Relaxed structures from a DFT study of WF6 adsorbed on bare Pd(111)

They can include metastable forms and reference structures, such as a clean host or a free molecule. Learned potentials proposed many of the starting structures, and made any amorphous part.

A slab (F6Pd64W), relaxed in r2SCAN+rVV10 with the first 32 atoms held:
71
Lattice="11.0037 0 0 -5.5019 9.5295 0 0 0 28" pbc="T T F"
Pd 0 1.589 5
Pd 2.751 1.589 5
Pd 5.503 1.589 5
Pd 8.254 1.589 5
Pd -1.375 3.971 5
Pd 1.375 3.971 5
Pd 4.127 3.971 5
Pd 6.878 3.971 5
Pd -2.751 6.354 5
Pd 0 6.354 5
Pd 2.751 6.354 5
Pd 5.503 6.354 5
Pd -4.127 8.736 5
Pd -1.375 8.736 5
Pd 1.375 8.736 5
Pd 4.127 8.736 5
Pd 1.375 0.794 7.246
Pd 4.127 0.794 7.246
Pd 6.878 0.794 7.246
Pd 9.629 0.794 7.246
Pd 0 3.177 7.246
Pd 2.751 3.177 7.246
Pd 5.503 3.177 7.246
Pd 8.254 3.177 7.246
Pd -1.375 5.559 7.246
Pd 1.375 5.559 7.246
Pd 4.127 5.559 7.246
Pd 6.878 5.559 7.246
Pd -2.751 7.942 7.246
Pd 0 7.942 7.246
Pd 2.751 7.942 7.246
Pd 5.503 7.942 7.246
Pd 2.754 -0.001 9.478
Pd -1.372 2.381 9.478
Pd 1.378 2.381 9.478
Pd 4.128 2.381 9.478
Pd 6.88 2.382 9.48
Pd -2.749 4.764 9.48
Pd 0.002 4.766 9.481
Pd 2.753 4.766 9.481
Pd 5.505 4.764 9.48
Pd -4.124 7.147 9.478
Pd -1.371 7.145 9.481
Pd 1.378 7.146 9.487
Pd 4.127 7.145 9.481
Pd -5.499 9.528 9.478
Pd 0.004 9.528 9.482
Pd 2.752 9.528 9.481
Pd 0.014 1.581 11.737
Pd 2.763 1.581 11.738
Pd 5.512 1.587 11.736
Pd 8.268 1.587 11.735
Pd -1.366 3.959 11.735
Pd 1.388 3.955 11.733
Pd 4.143 3.959 11.736
Pd 6.89 3.964 11.738
Pd -2.744 6.346 11.736
Pd 0.002 6.34 11.74
Pd 2.775 6.339 11.738
Pd 5.521 6.346 11.736
Pd -4.113 8.729 11.738
Pd -1.37 8.733 11.733
Pd 1.389 8.741 11.74
Pd 4.147 8.733 11.733
F 0.119 6.38 14.35
F 2.718 6.367 14.347
F 1.431 8.625 14.349
W 1.423 7.124 15.451
F 1.414 5.608 16.495
F 0.12 7.891 16.499
F 2.744 7.868 16.494

A slab (F6Pd64W), relaxed in r2SCAN+rVV10 with the first 32 atoms held:
71
Lattice="11.0037 0 0 -5.5019 9.5295 0 0 0 28" pbc="T T F"
Pd 0 1.589 5
Pd 2.751 1.589 5
Pd 5.503 1.589 5
Pd 8.254 1.589 5
Pd -1.375 3.971 5
Pd 1.375 3.971 5
Pd 4.127 3.971 5
Pd 6.878 3.971 5
Pd -2.751 6.354 5
Pd 0 6.354 5
Pd 2.751 6.354 5
Pd 5.503 6.354 5
Pd -4.127 8.736 5
Pd -1.375 8.736 5
Pd 1.375 8.736 5
Pd 4.127 8.736 5
Pd 1.375 0.794 7.246
Pd 4.127 0.794 7.246
Pd 6.878 0.794 7.246
Pd 9.629 0.794 7.246
Pd 0 3.177 7.246
Pd 2.751 3.177 7.246
Pd 5.503 3.177 7.246
Pd 8.254 3.177 7.246
Pd -1.375 5.559 7.246
Pd 1.375 5.559 7.246
Pd 4.127 5.559 7.246
Pd 6.878 5.559 7.246
Pd -2.751 7.942 7.246
Pd 0 7.942 7.246
Pd 2.751 7.942 7.246
Pd 5.503 7.942 7.246
Pd -1.373 2.381 9.478
Pd 1.377 2.381 9.478
Pd 4.129 2.382 9.479
Pd 6.881 2.381 9.478
Pd -2.748 4.766 9.481
Pd 0.002 4.766 9.482
Pd 2.753 4.764 9.48
Pd 5.504 4.764 9.48
Pd -4.122 7.145 9.481
Pd -1.373 7.146 9.487
Pd 1.376 7.145 9.481
Pd 4.129 7.147 9.478
Pd -5.499 9.528 9.479
Pd -2.747 9.528 9.481
Pd 0.001 9.527 9.481
Pd 2.753 9.528 9.478
Pd 0.012 1.581 11.738
Pd 2.761 1.587 11.735
Pd 5.517 1.587 11.735
Pd 8.267 1.581 11.737
Pd -1.363 3.955 11.733
Pd 1.391 3.959 11.736
Pd 4.139 3.964 11.738
Pd 6.886 3.958 11.735
Pd -2.749 6.34 11.74
Pd 0.023 6.34 11.74
Pd 2.769 6.346 11.736
Pd 5.508 6.346 11.735
Pd -4.121 8.732 11.733
Pd -1.363 8.741 11.74
Pd 1.396 8.733 11.733
Pd 4.139 8.729 11.738
F -2.658 6.378 14.348
F -1.371 8.639 14.349
F -0.059 6.395 14.353
W -1.365 7.139 15.452
F -1.358 5.625 16.499
F -2.684 7.889 16.493
F -0.061 7.904 16.5

A slab (F6Pd64W), relaxed in r2SCAN+rVV10 with the first 32 atoms held:
71
Lattice="11.0037 0 0 -5.5019 9.5295 0 0 0 28" pbc="T T F"
Pd 0 1.589 5
Pd 2.751 1.589 5
Pd 5.503 1.589 5
Pd 8.254 1.589 5
Pd -1.375 3.971 5
Pd 1.375 3.971 5
Pd 4.127 3.971 5
Pd 6.878 3.971 5
Pd -2.751 6.354 5
Pd 0 6.354 5
Pd 2.751 6.354 5
Pd 5.503 6.354 5
Pd -4.127 8.736 5
Pd -1.375 8.736 5
Pd 1.375 8.736 5
Pd 4.127 8.736 5
Pd 1.375 0.794 7.246
Pd 4.127 0.794 7.246
Pd 6.878 0.794 7.246
Pd 9.629 0.794 7.246
Pd 0 3.177 7.246
Pd 2.751 3.177 7.246
Pd 5.503 3.177 7.246
Pd 8.254 3.177 7.246
Pd -1.375 5.559 7.246
Pd 1.375 5.559 7.246
Pd 4.127 5.559 7.246
Pd 6.878 5.559 7.246
Pd -2.751 7.942 7.246
Pd 0 7.942 7.246
Pd 2.751 7.942 7.246
Pd 5.503 7.942 7.246
Pd -1.369 2.382 9.477
Pd 1.38 2.388 9.482
Pd 4.13 2.382 9.473
Pd 6.883 2.381 9.476
Pd -2.744 4.764 9.477
Pd 0.008 4.767 9.484
Pd 2.758 4.772 9.488
Pd 5.509 4.765 9.473
Pd -1.367 7.144 9.481
Pd 1.387 7.143 9.491
Pd 4.127 7.141 9.489
Pd 6.877 7.144 9.485
Pd -2.749 9.528 9.475
Pd 0.004 9.527 9.473
Pd 2.757 9.527 9.475
Pd 5.502 9.525 9.485
Pd 0.019 1.585 11.734
Pd 2.771 1.577 11.733
Pd 5.521 1.583 11.732
Pd 8.272 1.587 11.729
Pd -1.357 3.963 11.73
Pd 1.402 3.962 11.739
Pd 4.153 3.951 11.717
Pd 6.901 3.962 11.73
Pd -2.729 6.346 11.736
Pd 5.524 6.345 11.738
Pd 0.018 6.354 11.741
Pd -4.102 8.733 11.736
Pd -1.362 8.734 11.733
Pd 1.383 8.743 11.718
Pd 4.146 8.731 11.737
Pd 2.768 6.35 11.827
F 2.145 4.685 14.125
F 4.538 5.909 14.145
F 3.435 8.047 14.108
F 1.044 6.824 14.163
W 2.793 6.367 14.687
F 3.305 5.306 16.114
F 2.298 7.435 16.115

A slab (F6Pd64W), relaxed in rev-vdW-DF2 with the first 32 atoms held:
71
Lattice="11.0752 0 0 -5.5376 9.5914 0 0 0 28.182" pbc="T T F"
Pd 0 1.599 5.033
Pd 2.769 1.599 5.033
Pd 5.539 1.599 5.033
Pd 8.308 1.599 5.033
Pd -1.384 3.997 5.033
Pd 1.384 3.997 5.033
Pd 4.154 3.997 5.033
Pd 6.923 3.997 5.033
Pd -2.769 6.395 5.033
Pd 0 6.395 5.033
Pd 2.769 6.395 5.033
Pd 5.539 6.395 5.033
Pd -4.154 8.793 5.033
Pd -1.384 8.793 5.033
Pd 1.384 8.793 5.033
Pd 4.154 8.793 5.033
Pd 1.384 0.799 7.293
Pd 4.154 0.799 7.293
Pd 6.923 0.799 7.293
Pd 9.692 0.799 7.293
Pd 0 3.198 7.293
Pd 2.769 3.198 7.293
Pd 5.539 3.198 7.293
Pd 8.308 3.198 7.293
Pd -1.384 5.595 7.293
Pd 1.384 5.595 7.293
Pd 4.154 5.595 7.293
Pd 6.923 5.595 7.293
Pd -2.769 7.994 7.293
Pd 0 7.994 7.293
Pd 2.769 7.994 7.293
Pd 5.539 7.994 7.293
Pd 2.767 0.001 9.54
Pd 5.534 0.001 9.54
Pd 8.304 0.002 9.539
Pd 11.073 0.002 9.539
Pd 1.381 2.4 9.539
Pd 4.151 2.4 9.539
Pd 6.921 2.399 9.539
Pd 9.689 2.399 9.539
Pd -2.771 4.799 9.54
Pd -0.003 4.799 9.54
Pd 2.766 4.798 9.54
Pd 5.535 4.798 9.54
Pd -4.154 7.195 9.54
Pd -1.387 7.196 9.543
Pd 1.381 7.195 9.54
Pd 4.151 7.196 9.539
Pd 0.003 1.597 11.809
Pd 2.77 1.601 11.807
Pd 5.542 1.601 11.807
Pd 8.31 1.597 11.808
Pd -1.381 3.99 11.805
Pd 1.389 3.993 11.807
Pd 4.156 3.995 11.808
Pd 6.923 3.992 11.807
Pd -2.773 6.389 11.809
Pd 0.009 6.39 11.809
Pd 2.775 6.393 11.807
Pd 5.537 6.393 11.807
Pd -4.154 8.793 11.805
Pd -1.381 8.799 11.808
Pd 1.392 8.794 11.805
Pd 4.156 8.791 11.809
F -2.675 6.418 14.597
F -0.058 6.447 14.601
F -1.389 8.7 14.606
W -1.376 7.186 15.703
F -1.361 5.659 16.756
F -2.705 7.93 16.76
F -0.066 7.957 16.766

A slab (F6Pd64W), relaxed in vdW-DF2 with the first 32 atoms held:
71
Lattice="11.5682 0 0 -5.7841 10.0183 0 0 0 29.4364" pbc="T T F"
Pd 0 1.671 5.257
Pd 2.892 1.671 5.257
Pd 5.785 1.671 5.257
Pd 8.677 1.671 5.257
Pd -1.446 4.175 5.257
Pd 1.445 4.175 5.257
Pd 4.339 4.175 5.257
Pd 7.231 4.175 5.257
Pd -2.892 6.68 5.257
Pd 0 6.68 5.257
Pd 2.892 6.68 5.257
Pd 5.785 6.68 5.257
Pd -4.339 9.184 5.257
Pd -1.446 9.184 5.257
Pd 1.445 9.184 5.257
Pd 4.339 9.184 5.257
Pd 1.445 0.835 7.618
Pd 4.339 0.835 7.618
Pd 7.231 0.835 7.618
Pd 10.123 0.835 7.618
Pd 0 3.34 7.618
Pd 2.892 3.34 7.618
Pd 5.785 3.34 7.618
Pd 8.677 3.34 7.618
Pd -1.446 5.844 7.618
Pd 1.445 5.844 7.618
Pd 4.339 5.844 7.618
Pd 7.231 5.844 7.618
Pd -2.892 8.349 7.618
Pd 0 8.349 7.618
Pd 2.892 8.349 7.618
Pd 5.785 8.349 7.618
Pd 0 0 9.96
Pd 2.894 -0.001 9.963
Pd 5.783 -0.001 9.963
Pd 8.676 0 9.96
Pd -1.446 2.505 9.96
Pd 1.445 2.504 9.96
Pd 4.338 2.505 9.961
Pd 7.231 2.504 9.96
Pd -2.892 5.011 9.962
Pd 0 5.011 9.963
Pd 2.892 5.01 9.962
Pd 5.784 5.01 9.962
Pd -4.336 7.513 9.963
Pd -1.446 7.514 9.968
Pd 1.445 7.513 9.962
Pd 4.338 7.515 9.96
Pd 0.008 1.665 12.331
Pd 2.898 1.671 12.328
Pd 5.796 1.671 12.328
Pd 8.686 1.664 12.33
Pd -1.437 4.16 12.324
Pd 1.458 4.164 12.329
Pd 4.347 4.17 12.331
Pd 7.235 4.164 12.328
Pd -2.896 6.667 12.327
Pd 0.021 6.667 12.327
Pd 2.907 6.674 12.329
Pd 5.786 6.674 12.329
Pd -4.338 9.184 12.325
Pd -1.438 9.194 12.328
Pd 1.463 9.183 12.324
Pd 4.347 9.18 12.331
F -2.755 6.725 15.124
F -0.094 6.741 15.128
F -1.438 9.038 15.125
W -1.431 7.502 16.256
F -1.423 5.95 17.326
F -2.781 8.27 17.323
F -0.093 8.286 17.328
